Relaxed crystal structures

Bi2MgMnO6 (P21/c), relaxed in r2SCAN:
{"group": "P2_1/c", "cell": {"a": 5.361, "b": 5.624, "c": 9.399, "beta": 124.84}, "sites": [["Bi", "4e", 0.2337, 0.0547, 0.7411], ["Mg", "2a", 0, 0, 0], ["Mn", "2d", 0.5, 0, 0.5], ["O", "4e", 0.1732, 0.1887, 0.4663], ["O", "4e", 0.2577, 0.7226, 0.452], ["O", "4e", 0.3443, 0.0293, 0.2607]]}
